Relaxed structures from a DFT study of the coincidence interface of W(001) with TiN(001)

They can include metastable forms and reference structures, such as a clean host or a free molecule. Learned potentials proposed many of the starting structures, and made any amorphous part.

A slab (N36Ti36W37), relaxed in r2SCAN with the first 18 atoms held:
109
Lattice="6.3378 6.3378 0 -6.3378 6.3378 0 0 0 28.084" pbc="T T F"
N -0.002 0.004 22.084
N -2.115 2.117 22.084
Ti -0.002 2.117 22.084
N 2.111 2.117 22.084
N -4.227 4.229 22.084
Ti -2.115 4.229 22.084
N -0.002 4.229 22.084
Ti 2.111 4.229 22.084
N 4.223 4.229 22.084
Ti -4.227 6.342 22.084
N -2.115 6.342 22.084
Ti -0.002 6.342 22.084
N 2.111 6.342 22.084
Ti 4.223 6.342 22.084
Ti -2.115 8.455 22.084
N -0.002 8.455 22.084
Ti 2.111 8.455 22.084
Ti -0.002 10.567 22.084
W 3.04 4.102 7.619
W 2.611 6.842 7.626
W -0.129 7.272 7.619
W -0.556 10.013 7.613
W -0.334 0.689 7.716
W -3.543 3.897 7.716
W -0.326 3.905 7.711
W -3.519 7.05 7.704
W -1.919 2.312 9.02
W 1.222 2.293 9.053
W -5.093 5.476 9.098
W -1.938 5.453 9.053
W 4.443 5.509 9.15
W -1.966 8.603 9.132
W 1.277 8.674 9.15
W 1.202 5.433 9.155
W 2.816 3.884 10.699
W -3.531 7.038 10.729
W -0.348 7.048 10.699
W 2.832 7.064 10.728
W -0.343 10.226 10.676
W -0.337 0.727 10.776
W -3.504 3.895 10.776
W -0.361 3.871 10.785
W -1.971 2.26 12.194
W 1.263 2.291 12.24
W -1.94 5.494 12.24
W 1.224 5.455 12.344
W 4.432 5.487 12.321
W -1.93 8.639 12.254
W 1.256 8.664 12.321
W -5.114 5.455 12.362
W 2.738 3.86 13.741
W -0.371 6.969 13.741
W -0.35 10.219 13.719
W -3.535 7.034 13.77
W 2.966 7.198 13.784
Ti -0.016 0.048 15.612
Ti -4.184 4.216 15.612
N -4.181 6.388 15.703
N -0.023 2.119 15.803
Ti -2.052 2.179 15.826
N -2.113 4.208 15.803
Ti -0.032 4.199 15.757
N 2.132 4.189 15.774
N -0.042 6.364 15.774
N 4.166 6.409 15.762
N 2.177 8.397 15.762
N -0.002 10.567 15.757
Ti 2.016 2.158 15.877
Ti 4.251 4.315 15.875
Ti -2.073 6.247 15.877
Ti 1.986 6.218 15.904
N -2.122 8.447 15.915
Ti 0.084 8.483 15.875
N 0 0.006 17.805
N -4.225 4.232 17.805
N -0.008 4.223 17.848
Ti -4.234 6.335 17.828
Ti 0.016 10.586 17.846
N -2.112 2.119 17.886
Ti -0.012 2.102 17.945
N 2.103 2.106 17.926
Ti -2.13 4.22 17.945
Ti 2.116 4.209 17.901
N 4.228 4.24 17.921
N -2.125 6.335 17.926
Ti -0.022 6.347 17.901
N 2.108 6.339 17.928
Ti 4.224 6.367 17.894
Ti -2.117 8.452 17.874
N 0.009 8.459 17.921
Ti 2.136 8.455 17.894
Ti -2.116 2.116 19.995
Ti 2.107 2.109 20.008
Ti -0.005 4.227 20.007
Ti 4.233 4.235 20.013
N -4.231 6.339 20.038
Ti -2.122 6.338 20.008
Ti 2.112 6.344 20.007
Ti 0.003 8.464 20.013
N 0.001 10.571 20.033
Ti 2.103 10.571 20.013
Ti 0.002 12.672 20.013
N -0.003 2.112 20.067
N -2.12 4.228 20.067
N 2.11 4.227 20.058
N -0.004 6.342 20.058
N 4.226 6.344 20.055
N -2.114 8.455 20.072
N 2.113 8.458 20.055

A slab (N36Ti36W38), relaxed in r2SCAN with the first 18 atoms held:
110
Lattice="6.3378 6.3378 0 -6.3378 6.3378 0 0 0 28.084" pbc="T T F"
N -0.003 0.004 22.084
N -2.116 2.117 22.084
Ti -0.003 2.117 22.084
N 2.109 2.117 22.084
N -4.228 4.229 22.084
Ti -2.116 4.229 22.084
N -0.003 4.229 22.084
Ti 2.109 4.229 22.084
N 4.222 4.229 22.084
Ti -4.228 6.342 22.084
N -2.116 6.342 22.084
Ti -0.003 6.342 22.084
N 2.109 6.342 22.084
Ti 4.222 6.342 22.084
Ti -2.116 8.455 22.084
N -0.003 8.455 22.084
Ti 2.109 8.455 22.084
Ti -0.003 10.567 22.084
W -0.003 1.319 7.532
W -0.003 11.365 7.532
W -3.335 4.535 7.56
W 3.329 4.535 7.56
W -0.003 4.792 7.618
W -0.003 7.892 7.618
W -3.335 8.149 7.56
W 3.329 8.149 7.56
W -1.577 6.342 8.939
W 1.571 6.342 8.939
W -1.561 3.206 9.052
W 1.555 3.206 9.052
W -4.717 6.342 9.057
W 4.711 6.342 9.057
W -1.561 9.478 9.052
W 1.555 9.478 9.052
W -0.003 1.578 10.596
W -3.16 4.755 10.636
W 3.154 4.755 10.636
W -3.16 7.929 10.636
W 3.154 7.929 10.636
W -0.003 11.106 10.596
W -0.003 4.774 10.676
W -0.003 7.911 10.676
W -1.588 6.342 12.131
W 1.582 6.342 12.131
W -1.565 3.174 12.247
W 1.559 3.174 12.247
W -4.74 6.342 12.223
W 4.733 6.342 12.223
W -1.565 9.51 12.247
W 1.559 9.51 12.247
W -0.003 1.616 13.669
W -2.981 4.803 13.718
W 2.975 4.803 13.718
W -2.981 7.881 13.718
W 2.975 7.881 13.718
W -0.003 11.068 13.669
N -0.003 2.106 15.748
N -2.164 4.295 15.708
Ti -0.003 4.279 15.663
N 2.158 4.295 15.708
N -2.164 8.389 15.708
Ti -0.003 8.405 15.663
N 2.158 8.389 15.708
N -0.003 10.578 15.748
Ti -2.036 2.215 15.829
Ti 2.03 2.215 15.829
Ti -2.041 6.342 15.835
N -0.003 6.342 15.806
Ti 2.035 6.342 15.835
Ti -2.036 10.469 15.829
Ti 2.03 10.469 15.829
Ti -0.003 0.004 15.915
N -4.243 6.342 15.911
N 4.237 6.342 15.911
N -0.003 4.238 17.814
N -0.003 8.446 17.814
N -0.003 0.004 17.937
N -2.117 2.128 17.905
Ti -0.003 2.135 17.89
N 2.111 2.128 17.905
Ti -2.124 4.248 17.857
Ti 2.117 4.248 17.857
Ti -4.199 6.342 17.888
N -2.108 6.342 17.906
Ti -0.003 6.342 17.93
N 2.101 6.342 17.906
Ti 4.193 6.342 17.888
Ti -2.124 8.436 17.857
Ti 2.117 8.436 17.857
Ti -0.003 10.549 17.89
N -2.117 10.556 17.905
N 2.111 10.556 17.905
Ti -0.003 0.004 20.016
Ti -2.116 2.122 20.012
N -0.003 2.121 20.045
Ti 2.11 2.122 20.012
N -2.115 4.231 20.042
Ti -0.003 4.231 20.007
N 2.108 4.231 20.042
Ti 4.222 4.224 20.012
Ti -2.116 6.342 20.009
Ti 2.11 6.342 20.009
N -2.115 8.453 20.042
Ti -0.003 8.453 20.007
N 2.108 8.453 20.042
N -0.003 10.563 20.045
Ti 2.11 10.562 20.012
N -4.228 6.342 20.067
N -0.003 6.342 20.058
N 4.222 6.342 20.067

A slab (N36Ti36W39), relaxed in r2SCAN with the first 18 atoms held:
111
Lattice="6.3378 6.3378 0 -6.3378 6.3378 0 0 0 28.084" pbc="T T F"
Ti -0.002 2.109 22.084
Ti -2.114 4.222 22.084
N -0.002 4.222 22.084
Ti 2.111 4.222 22.084
Ti -4.227 6.334 22.084
N -2.114 6.334 22.084
Ti -0.002 6.334 22.084
N 2.111 6.334 22.084
Ti 4.224 6.334 22.084
N -4.227 8.447 22.084
Ti -2.114 8.447 22.084
N -0.002 8.447 22.084
Ti 2.111 8.447 22.084
N 4.224 8.447 22.084
N -2.114 10.559 22.084
Ti -0.002 10.559 22.084
N 2.111 10.559 22.084
N -0.002 12.672 22.084
W -0.002 10.559 7.385
W -0.002 0.666 7.466
W -3.557 4.222 7.466
W -0.002 4.222 7.518
W 3.554 4.222 7.466
W -0.002 7.777 7.466
W -3.17 7.391 7.565
W 3.167 7.391 7.565
W -1.579 2.644 8.878
W 1.576 2.644 8.878
W -1.579 5.799 8.878
W 1.576 5.799 8.878
W -4.744 5.817 9.043
W 4.74 5.817 9.043
W -1.597 8.964 9.043
W 1.594 8.964 9.043
W -0.002 4.222 10.533
W -0.002 1.077 10.556
W -3.146 4.222 10.556
W 3.143 4.222 10.556
W -3.17 7.391 10.629
W -0.002 7.366 10.556
W 3.167 7.391 10.629
W -0.002 10.559 10.581
W -1.563 2.66 12.106
W 1.56 2.66 12.106
W -1.563 5.783 12.106
W 1.56 5.783 12.106
W -4.754 5.807 12.205
W 4.751 5.807 12.205
W -1.586 8.974 12.205
W 1.583 8.974 12.205
W -0.002 1.277 13.645
W -2.946 4.222 13.645
W 2.943 4.222 13.645
W -0.002 7.166 13.645
W -0.002 10.559 13.649
W -3.17 7.391 13.713
W 3.167 7.391 13.713
N -0.002 2.061 15.669
N -2.162 4.222 15.669
Ti -0.002 4.222 15.66
N 2.159 4.222 15.669
N -0.002 6.382 15.669
Ti -2.054 2.169 15.802
Ti 2.051 2.169 15.802
Ti -2.054 6.274 15.802
Ti 2.051 6.274 15.802
N -4.188 6.373 15.829
N 4.185 6.373 15.829
N -2.152 8.408 15.829
N 2.149 8.408 15.829
N -0.002 10.559 15.794
Ti -0.002 8.509 15.886
Ti -2.052 10.559 15.886
Ti 2.049 10.559 15.886
Ti -0.002 12.61 15.886
N -0.002 4.222 17.789
N -0.002 0.005 17.917
N -2.104 2.119 17.895
Ti -0.002 2.11 17.854
N 2.101 2.119 17.895
N -4.218 4.222 17.917
Ti -2.113 4.222 17.854
Ti 2.11 4.222 17.854
N 4.215 4.222 17.917
N -2.104 6.324 17.895
Ti -0.002 6.333 17.854
N 2.101 6.324 17.895
Ti -4.191 6.37 17.907
Ti 4.188 6.37 17.907
Ti -2.15 8.411 17.907
N -0.002 8.439 17.917
Ti 2.147 8.411 17.907
Ti -0.002 10.559 17.923
Ti -0.002 0.003 20.011
N -0.002 2.114 20.038
Ti 2.11 2.11 20.012
Ti -4.22 4.222 20.011
N -2.109 4.222 20.038
Ti -0.002 4.222 19.993
N 2.106 4.222 20.038
Ti 4.217 4.222 20.011
Ti -2.113 6.333 20.012
N -0.002 6.329 20.038
Ti 2.11 6.333 20.012
Ti -0.002 8.44 20.011
Ti 4.225 8.448 20.012
N -4.227 6.334 20.059
N 4.224 6.334 20.059
N -2.114 8.447 20.059
N 2.111 8.447 20.059
N -0.002 10.559 20.063

A slab (N36Ti36W40), relaxed in r2SCAN with the first 18 atoms held:
112
Lattice="6.3378 6.3378 0 -6.3378 6.3378 0 0 0 28.084" pbc="T T F"
Ti -0.002 2.109 22.084
N 2.11 2.109 22.084
Ti -2.115 4.222 22.084
N -0.002 4.222 22.084
Ti 2.11 4.222 22.084
N 4.223 4.222 22.084
Ti -4.228 6.334 22.084
N -2.115 6.334 22.084
Ti -0.002 6.334 22.084
N 2.11 6.334 22.084
Ti 4.223 6.334 22.084
N 6.335 6.334 22.084
Ti -2.115 8.447 22.084
N -0.002 8.447 22.084
Ti 2.11 8.447 22.084
N 4.223 8.447 22.084
Ti -0.002 10.56 22.084
N 2.11 10.56 22.084
W -0.002 4.222 7.207
W 0.014 1.437 7.267
W -2.787 4.239 7.267
W 2.782 4.205 7.267
W -0.019 7.006 7.267
W -0.002 10.56 7.308
W -3.171 7.391 7.374
W 3.167 7.391 7.352
W -4.756 5.806 8.657
W 4.753 5.804 8.68
W -1.586 8.975 8.657
W 1.58 8.977 8.68
W -1.602 2.622 8.817
W 1.597 5.821 8.817
W 1.608 2.611 8.854
W -1.613 5.832 8.854
W -0.002 10.56 10.269
W -0.037 1.051 10.363
W -3.173 4.187 10.363
W -0.002 4.222 10.42
W 3.168 4.256 10.363
W 0.032 7.392 10.363
W 3.167 7.391 10.395
W -3.171 7.391 10.488
W -4.863 5.699 11.741
W -1.479 9.082 11.741
W -1.543 2.681 11.958
W 1.539 5.763 11.958
W 4.739 5.818 11.953
W 1.594 8.963 11.953
W 1.599 2.62 12.093
W -1.604 5.823 12.093
W -0.077 1.251 13.54
W -2.973 4.147 13.54
W 2.969 4.297 13.54
W 0.073 7.193 13.54
W 3.167 7.391 13.468
W -0.002 10.56 13.524
W -4.093 6.469 14.001
W -2.25 8.312 14.001
Ti -0.002 4.222 14.614
N -0.036 2.116 15.565
N -2.108 4.188 15.565
N 2.103 4.256 15.565
N 0.032 6.327 15.565
Ti -2.086 2.138 15.753
Ti 1.991 2.229 15.78
Ti -1.995 6.215 15.78
Ti 2.081 6.305 15.753
N 4.209 6.348 15.838
N 2.124 8.433 15.838
N -0.002 10.56 15.755
N -4.238 6.324 15.946
N -2.105 8.457 15.946
Ti 0.053 8.521 15.882
Ti 2.036 10.504 15.882
Ti -2.041 10.615 15.882
Ti -0.058 12.598 15.882
N -0.011 0.017 17.92
N -2.109 2.115 17.871
N 2.093 2.126 17.883
Ti -0.008 2.157 17.865
N -4.207 4.213 17.92
Ti -2.067 4.216 17.865
N -0.002 4.222 17.91
Ti 2.062 4.227 17.865
N 4.202 4.231 17.92
Ti -4.213 6.349 17.909
N -2.098 6.317 17.883
Ti 0.003 6.286 17.865
N 2.104 6.328 17.871
Ti 4.191 6.366 17.916
Ti -2.13 8.432 17.909
N 0.007 8.426 17.92
Ti 2.142 8.415 17.916
Ti -0.002 10.56 17.93
Ti -0.003 0.005 20.008
N -0.003 2.115 20.038
Ti 2.107 2.112 20.002
Ti -4.219 4.221 20.008
N -2.109 4.221 20.038
Ti -0.002 4.222 20.024
N 2.105 4.222 20.038
Ti 4.215 4.223 20.008
Ti -2.112 6.332 20.002
N -0.002 6.329 20.038
Ti 2.108 6.333 19.997
Ti -0.001 8.439 20.008
Ti 4.225 8.449 19.997
N -4.226 6.336 20.06
N 4.22 6.337 20.064
N -2.117 8.445 20.06
N 2.113 8.444 20.064
N -0.002 10.56 20.064

A slab (N36Ti36W41), relaxed in r2SCAN with the first 18 atoms held:
113
Lattice="6.3378 6.3378 0 -6.3378 6.3378 0 0 0 28.084" pbc="T T F"
N -0.001 0 22.084
N -2.114 2.113 22.084
Ti -0.001 2.113 22.084
N 2.111 2.113 22.084
N -4.226 4.225 22.084
Ti -2.114 4.225 22.084
N -0.001 4.225 22.084
Ti 2.111 4.225 22.084
N 4.224 4.225 22.084
Ti -4.226 6.338 22.084
N -2.114 6.338 22.084
Ti -0.001 6.338 22.084
N 2.111 6.338 22.084
Ti 4.224 6.338 22.084
Ti -2.114 8.45 22.084
N -0.001 8.45 22.084
Ti 2.111 8.45 22.084
Ti -0.001 10.563 22.084
W 0.236 6.101 7.023
W -2.351 8.688 7.023
W -2.75 2.748 7.082
W 0.625 2.739 7.114
W -5.703 5.702 7.082
W 3.598 5.711 7.114
W -2.545 5.907 7.078
W 0.43 8.881 7.078
W -1.057 1.056 8.363
W -4.226 4.225 8.486
W -1.015 4.206 8.487
W -4.246 7.436 8.487
W 2.131 7.352 8.487
W -1.1 10.583 8.487
W 2.111 4.225 8.562
W -1.057 7.394 8.721
W -2.644 2.643 10.009
W -5.809 5.808 10.009
W 0.551 5.785 10.144
W -2.666 9.003 10.144
W 0.439 2.553 10.234
W -2.639 5.812 10.173
W 3.783 5.897 10.234
W 0.524 8.976 10.173
W -0.978 4.28 11.618
W 2.057 7.315 11.618
W -4.172 7.474 11.618
W -1.137 10.508 11.618
W -4.226 4.225 11.726
W 2.111 4.225 11.816
W -1.057 7.394 11.943
W -0.123 0.122 12.519
W -1.992 1.991 12.519
W 0.496 5.841 13.43
W -2.611 8.947 13.43
W 0.452 2.566 13.514
W 3.77 5.884 13.514
W -2.248 4.363 13.859
W -4.089 6.204 13.859
W 1.974 8.585 13.859
W 0.133 10.426 13.859
Ti -0.042 0.041 15.637
Ti -2.073 2.072 15.637
N 0.043 2.157 15.658
N 0.031 6.306 15.687
N 4.18 6.294 15.658
N -2.146 8.483 15.687
Ti 2.133 2.166 15.824
Ti -4.226 4.225 15.835
Ti 0.053 4.247 15.824
Ti 4.17 4.203 15.824
Ti 2.09 6.284 15.824
Ti -2.051 6.401 15.766
Ti -0.064 8.388 15.766
N -2.083 4.219 15.873
N -4.232 6.369 15.873
N 2.117 8.419 15.873
N -0.032 10.569 15.873
N 2.111 4.225 15.961
N -0.01 0.009 17.843
N -2.105 2.104 17.843
Ti -0.009 2.105 17.868
N 2.109 2.112 17.901
N -4.226 4.225 17.917
Ti -2.111 4.216 17.884
N -0.002 4.223 17.901
N 4.224 4.228 17.901
Ti -4.236 6.341 17.884
N -2.111 6.341 17.883
Ti -0.003 6.339 17.908
N 2.114 6.338 17.901
Ti 4.232 6.346 17.868
Ti -2.112 8.449 17.908
N -0.004 8.448 17.883
Ti 2.121 8.448 17.884
Ti -0.004 10.572 17.884
Ti 2.111 4.225 17.979
Ti -0.005 0.004 20.017
Ti -2.11 2.109 20.017
N -0.004 2.11 20.035
Ti 2.106 2.108 20.016
Ti -4.226 4.225 20.028
N -2.115 4.223 20.045
Ti -0.006 4.22 20.016
Ti 4.229 4.231 20.016
N -4.229 6.337 20.045
Ti -2.116 6.336 20.009
N -0.002 6.338 20.049
Ti 2.117 6.343 20.016
N 4.227 6.341 20.035
N -2.113 8.45 20.049
Ti 0.001 8.453 20.009
N 2.114 8.451 20.045
N 0 10.565 20.045
N 2.111 4.225 20.081

A slab (N36Ti36W42), relaxed in r2SCAN with the first 18 atoms held:
114
Lattice="6.3378 6.3378 0 -6.3378 6.3378 0 0 0 28.084" pbc="T T F"
Ti -0.003 2.111 22.084
N 2.11 2.111 22.084
Ti -2.116 4.223 22.084
N -0.003 4.223 22.084
Ti 2.11 4.223 22.084
N 4.222 4.223 22.084
Ti -4.228 6.336 22.084
N -2.116 6.336 22.084
Ti -0.003 6.336 22.084
N 2.11 6.336 22.084
Ti 4.222 6.336 22.084
N 6.335 6.336 22.084
Ti -2.116 8.449 22.084
N -0.003 8.449 22.084
Ti 2.11 8.449 22.084
N 4.222 8.449 22.084
Ti -0.003 10.561 22.084
N 2.11 10.561 22.084
W 2.546 2.547 6.872
W -0.728 2.836 6.908
W -3.503 5.611 6.908
W -0.728 5.611 6.908
W 2.546 5.9 6.872
W 5.899 5.9 6.872
W -0.439 8.885 6.872
W 2.834 9.174 6.908
W 4.222 4.223 8.136
W 1.053 1.054 8.296
W 1.074 4.223 8.297
W -2.116 7.413 8.297
W 1.053 7.392 8.296
W 4.222 7.372 8.297
W 1.032 10.561 8.297
W -2.116 4.223 8.6
W 2.681 2.682 9.842
W 2.681 5.765 9.842
W 5.763 5.765 9.842
W -0.574 9.02 9.842
W -0.466 2.574 10.03
W -3.765 5.873 10.03
W -0.466 5.873 10.03
W 2.572 8.911 10.03
W 0.965 4.223 11.411
W -2.116 7.304 11.411
W 4.222 7.48 11.411
W 1.141 10.561 11.411
W 4.222 4.223 11.581
W -2.116 4.223 11.755
W 0.108 0.109 12.423
W 1.999 2 12.423
W 1.999 6.447 12.423
W 0.108 8.338 12.423
W -0.48 2.588 13.441
W -3.751 5.859 13.441
W -0.48 5.859 13.441
W 2.587 8.926 13.441
W 2.16 4.223 13.875
W 4.222 6.286 13.875
W -2.116 8.499 13.875
W -0.053 10.561 13.875
Ti 0.043 0.044 15.672
N -0.042 2.15 15.681
Ti 2.063 2.064 15.672
N -4.189 6.297 15.681
N -0.042 6.297 15.681
Ti 2.063 6.382 15.672
Ti 0.043 8.402 15.672
N 2.149 8.488 15.681
Ti -2.116 2.161 15.801
Ti -4.179 4.223 15.801
Ti -0.053 4.223 15.801
Ti -2.116 6.286 15.801
N 2.082 4.223 15.891
Ti 4.222 4.223 15.853
N 4.222 6.363 15.891
N -2.116 8.421 15.891
N 0.024 10.561 15.891
N -2.116 4.223 15.964
N 0.005 0.006 17.862
Ti 0.001 2.107 17.898
N 2.101 2.103 17.862
N -0.004 4.223 17.897
Ti 2.106 4.223 17.874
N 4.222 4.223 17.929
Ti -4.232 6.34 17.898
N -2.116 6.335 17.897
Ti 0.001 6.34 17.898
N 2.101 6.344 17.862
Ti 4.222 6.339 17.874
Ti -2.116 8.446 17.874
N 0.005 8.44 17.862
Ti 2.105 8.444 17.898
N 4.222 8.449 17.897
Ti 0 10.561 17.874
N 2.11 10.561 17.897
Ti -2.116 4.223 17.97
Ti -0.001 0 20.015
N -0.002 2.109 20.044
Ti 2.107 2.109 20.015
Ti -0.001 4.223 20.016
N 2.109 4.223 20.049
Ti 4.222 4.223 20.019
N -4.23 6.337 20.044
Ti -2.116 6.338 20.016
N -0.002 6.337 20.044
Ti 2.107 6.338 20.015
N 4.222 6.337 20.049
N -2.116 8.448 20.049
Ti -0.001 8.446 20.015
N 2.108 8.447 20.044
Ti 4.222 8.447 20.016
N -0.002 10.561 20.049
Ti 2.107 10.561 20.016
N -2.116 4.223 20.079

A slab (N36Ti36W38), relaxed in r2SCAN with the first 18 atoms held:
110
Lattice="6.3378 6.3378 0 -6.3378 6.3378 0 0 0 28.084" pbc="T T F"
Ti -0.002 2.112 22.084
N 2.111 2.112 22.084
Ti -2.115 4.225 22.084
N -0.002 4.225 22.084
Ti 2.111 4.225 22.084
N 4.223 4.225 22.084
Ti -4.227 6.338 22.084
N -2.115 6.338 22.084
Ti -0.002 6.338 22.084
N 2.111 6.338 22.084
Ti 4.223 6.338 22.084
N 6.336 6.338 22.084
Ti -2.115 8.45 22.084
N -0.002 8.45 22.084
Ti 2.111 8.45 22.084
N 4.223 8.45 22.084
Ti -0.002 10.563 22.084
N 2.111 10.563 22.084
W 0.179 1.368 7.545
W -0.183 11.307 7.545
W -2.996 4.55 7.559
W 3.369 4.572 7.555
W -0.198 4.908 7.561
W 0.194 7.767 7.561
W -3.373 8.104 7.555
W 2.992 8.126 7.559
W 1.56 3.192 9.037
W 1.605 6.309 9
W -1.609 6.366 9
W -1.564 9.484 9.037
W -1.564 3.147 9.058
W -4.727 6.312 9.054
W 4.723 6.363 9.054
W 1.56 9.528 9.058
W 0.013 1.569 10.599
W -3.14 4.742 10.637
W 3.167 4.743 10.635
W -0.005 4.758 10.639
W -3.171 7.932 10.635
W 0.001 7.917 10.639
W 3.136 7.933 10.637
W -0.017 11.107 10.599
W -1.567 6.344 12.148
W 1.563 6.331 12.148
W 1.561 3.169 12.239
W -4.733 6.337 12.222
W 4.729 6.338 12.222
W -1.565 9.506 12.239
W -1.558 3.158 12.26
W 1.554 9.517 12.26
W 0.015 1.604 13.672
W -2.968 4.79 13.711
W 2.971 4.793 13.717
W -2.974 7.882 13.717
W 2.964 7.886 13.711
W -0.019 11.071 13.672
Ti -0.002 4.275 15.644
Ti -0.002 8.4 15.644
N 0 2.102 15.748
N -2.163 4.288 15.708
N 2.16 4.289 15.708
N -2.164 8.386 15.708
N 2.159 8.388 15.708
N -0.004 10.574 15.748
Ti -2.035 2.204 15.83
Ti 2.032 2.208 15.833
Ti -2.043 6.337 15.829
N -0.002 6.338 15.806
Ti 2.039 6.338 15.829
Ti -2.036 10.467 15.833
Ti 2.031 10.472 15.83
N -4.246 6.336 15.918
N 4.242 6.339 15.918
Ti 6.336 6.338 15.92
N -0.002 4.234 17.811
N -0.002 8.441 17.811
N -2.116 2.125 17.904
Ti -0.001 2.132 17.89
N 2.113 2.124 17.907
Ti -2.12 4.245 17.855
Ti 2.116 4.246 17.856
Ti -4.198 6.338 17.891
N -2.106 6.338 17.904
Ti -0.002 6.338 17.926
N 2.102 6.338 17.904
Ti 4.194 6.337 17.891
N 6.336 6.338 17.941
Ti -2.12 8.43 17.856
Ti 2.116 8.431 17.855
Ti -0.003 10.543 17.89
N -2.117 10.551 17.907
N 2.112 10.551 17.904
Ti -2.116 2.119 20.011
N -0.002 2.117 20.046
Ti 2.111 2.118 20.012
N -2.113 4.227 20.041
Ti -0.002 4.227 20.01
N 2.109 4.227 20.041
Ti -2.114 6.337 20.009
Ti 2.11 6.338 20.009
Ti 6.336 6.338 20.016
N -2.113 8.448 20.041
Ti -0.002 8.448 20.01
N 2.109 8.448 20.041
Ti -2.115 10.557 20.012
N -0.002 10.558 20.046
Ti 2.112 10.557 20.011
N -4.227 6.338 20.068
N -0.002 6.338 20.056
N 4.223 6.338 20.068

A slab (N36Ti36W39), relaxed in r2SCAN with the first 18 atoms held:
111
Lattice="6.3378 6.3378 0 -6.3378 6.3378 0 0 0 28.084" pbc="T T F"
Ti -0.002 2.109 22.084
Ti -2.114 4.222 22.084
N -0.002 4.222 22.084
Ti 2.111 4.222 22.084
Ti -4.227 6.334 22.084
N -2.114 6.334 22.084
Ti -0.002 6.334 22.084
N 2.111 6.334 22.084
Ti 4.224 6.334 22.084
N -4.227 8.447 22.084
Ti -2.114 8.447 22.084
N -0.002 8.447 22.084
Ti 2.111 8.447 22.084
N 4.224 8.447 22.084
N -2.114 10.559 22.084
Ti -0.002 10.559 22.084
N 2.111 10.559 22.084
N -0.002 12.672 22.084
W -0.333 1.068 7.486
W 0.068 3.885 7.488
W -3.514 4.239 7.485
W 2.857 4.262 7.488
W -3.116 7.042 7.495
W 3.219 7.033 7.49
W -0.324 7.436 7.488
W 0.041 10.191 7.494
W 1.48 2.446 8.964
W -1.743 2.504 8.952
W -1.698 5.622 8.965
W 4.642 5.62 8.995
W -4.913 5.665 8.981
W 1.434 5.672 8.983
W -1.745 8.833 9
W 1.472 8.786 8.996
W -0.114 4.067 10.548
W -0.142 0.905 10.551
W -3.317 4.073 10.555
W 3.016 4.076 10.553
W -3.303 7.207 10.572
W -0.145 7.238 10.553
W 3.045 7.213 10.578
W -0.128 10.382 10.552
W -1.686 2.513 12.083
W 1.422 2.505 12.155
W -4.908 5.628 12.174
W -1.689 5.614 12.159
W 1.432 5.632 12.208
W 4.629 5.638 12.184
W -1.743 8.792 12.181
W 1.452 8.816 12.181
W 2.901 4.022 13.642
W -0.177 7.111 13.641
W -0.132 10.388 13.643
W -0.194 1.173 13.652
W -3.04 3.998 13.655
W -3.431 7.119 13.688
W 3.122 7.286 13.709
Ti -0.017 4.203 14.955
N -0.022 2.093 15.629
N -2.127 4.196 15.634
N 2.107 4.194 15.662
N -0.026 6.328 15.665
Ti -2.071 2.149 15.794
Ti 2.047 2.153 15.772
Ti 2.01 6.232 15.808
Ti -2.066 6.263 15.774
N -4.17 6.387 15.793
N 4.163 6.366 15.801
N 2.135 8.394 15.819
N -0.003 10.555 15.78
N -2.086 8.473 15.937
Ti 0.031 8.506 15.878
Ti -2.052 10.598 15.872
Ti 2.042 10.619 15.868
Ti 0.061 12.601 15.869
N -0.001 0.015 17.907
N -2.105 2.117 17.883
Ti -0.008 2.138 17.853
N 2.101 2.115 17.889
N -4.206 4.22 17.91
Ti -2.083 4.213 17.855
N -0.006 4.215 17.882
Ti 2.075 4.209 17.883
N 4.207 4.227 17.919
N -2.108 6.323 17.891
Ti -0.014 6.297 17.889
N 2.1 6.322 17.897
Ti -4.192 6.367 17.9
Ti 4.199 6.37 17.879
Ti -2.137 8.424 17.88
N 0.004 8.43 17.923
Ti 2.148 8.421 17.88
Ti -0.002 10.558 17.92
Ti 0 0.005 20.001
N -0.004 2.114 20.04
Ti -4.217 4.223 20.003
N -2.108 4.218 20.04
Ti -0.002 4.22 20.025
N 2.105 4.219 20.043
Ti 4.213 4.227 20.01
N -4.224 6.336 20.048
Ti -2.115 6.333 20.01
N -0.003 6.328 20.044
Ti 2.109 6.331 20.002
Ti -4.228 8.445 20.01
Ti 0.003 8.437 20.011
Ti 4.22 8.442 20.001
N 4.223 6.336 20.052
N -2.114 8.447 20.07
N 2.113 8.446 20.055
N -0.001 10.56 20.064
